Relaxed surfaces of AlPdF6 (P-1)

Miller indices refer to the conventional cell with roughly a = 5.2 Å, b = 5.3 Å, c = 5.3 Å, alpha = 54.5°, beta = 56.4°, gamma = 56.4°. A slab's termination, or an adsorbate's site, needn't be the most stable one. Unless it was free, the lattice is the bulk crystal's, which may come from another functional.

A (110) slab (4 Al, 24 F and 4 Pd atoms), relaxed in r2SCAN:
32
Lattice="4.889 0 0 -0.178 5.3294 0 0 0 28.5204" pbc="T T F"
F 2.927 2.578 7.12
F 0.747 1.509 8.391
F 1.214 4.445 8.351
Pd 2.352 2.677 8.869
Al 0.095 0.022 9.088
F 3.446 0.835 9.256
F 3.972 3.808 9.345
F 0.772 0.183 10.707
F 1.708 2.841 10.783
F 3.832 2.096 11.969
F 3.188 4.592 12.023
Al 2.382 2.979 12.448
Pd 0.036 0.323 12.548
F 1.609 1.384 12.998
F 0.951 3.847 12.998
F 3.103 3.116 14.145
F 4.202 0.491 14.375
F 0.807 2.224 15.522
F 1.287 5.09 15.522
Pd 2.379 3.284 15.972
Al 0.033 0.629 16.072
F 3.938 4.345 16.498
F 3.472 1.511 16.551
F 0.707 0.767 17.737
F 1.643 3.424 17.813
F 3.154 5.128 19.176
F 3.859 2.772 19.264
Al 2.32 3.585 19.432
Pd 0.063 0.931 19.651
F 1.669 2.099 20.129
F 1.023 4.492 20.169
F 4.378 1.03 21.4

A (10-1) slab (10 Al, 60 F and 10 Pd atoms), relaxed in r2SCAN:
80
Lattice="7.1131 0 0 1.1344 10.448 0 0 0 26.0181" pbc="T T F"
F 3.21 2.977 6.677
F 3.779 8.2 6.677
F 0.69 0.888 7.219
F 1.258 6.111 7.22
F 5.575 2.488 7.446
F 6.144 7.71 7.446
Al 3.856 2.414 8.089
Pd 0.328 2.457 8.143
Al 4.425 7.637 8.089
Pd 0.896 7.68 8.143
F 4.064 0.793 8.654
F 4.632 6.016 8.655
F 2.169 2.452 8.878
F 2.737 7.676 8.878
F 7.07 4.224 9.022
F 7.638 9.448 9.022
F 4.4 3.371 9.493
F 4.968 8.595 9.492
F 6.702 1.405 9.839
F 7.27 6.629 9.84
F 2.218 5.092 9.867
F 2.785 10.317 9.866
Pd 4.049 5.037 10.522
Al 7.605 5.032 10.526
Pd 4.617 10.261 10.522
Al 8.172 10.256 10.525
F 5.878 4.992 11.201
F 6.446 10.216 11.2
F 0.822 3.492 11.304
F 1.389 8.716 11.304
F 3.177 1.521 11.465
F 3.744 6.745 11.465
F 0.49 0.635 12.078
F 1.057 5.858 12.079
F 5.442 2.376 12.341
F 3.43 3.903 12.254
F 6.009 7.599 12.341
F 3.998 9.127 12.254
Al 3.735 2.337 13.009
Pd 7.292 2.337 13.009
Al 4.303 7.561 13.009
Pd 7.859 7.561 13.009
F 2.029 2.298 13.677
F 2.596 7.522 13.677
F 4.04 0.77 13.764
F 4.607 5.994 13.764
F 6.981 4.038 13.94
F 7.548 9.263 13.939
F 4.294 3.152 14.553
F 4.861 8.376 14.553
F 6.649 1.181 14.714
F 7.216 6.405 14.714
F 2.159 4.905 14.818
F 2.727 10.129 14.818
Pd 3.988 4.86 15.496
Al 7.546 4.865 15.493
Pd 4.556 10.084 15.496
Al 8.114 10.089 15.492
F 0.768 3.268 16.179
F 5.82 4.805 16.152
F 1.335 8.492 16.179
F 6.387 10.029 16.151
F 3.071 1.302 16.525
F 3.638 6.526 16.526
F 0.401 0.449 16.996
F 0.967 5.674 16.996
F 5.302 2.221 17.14
F 5.868 7.446 17.14
F 3.407 3.88 17.364
F 3.973 9.105 17.363
Pd 7.142 2.216 17.875
Al 3.614 2.259 17.929
Pd 7.709 7.441 17.875
Al 4.181 7.484 17.929
F 1.895 2.186 18.572
F 2.461 7.411 18.572
F 6.781 3.785 18.799
F 7.347 9.011 18.798
F 4.26 1.696 19.341
F 4.826 6.921 19.341
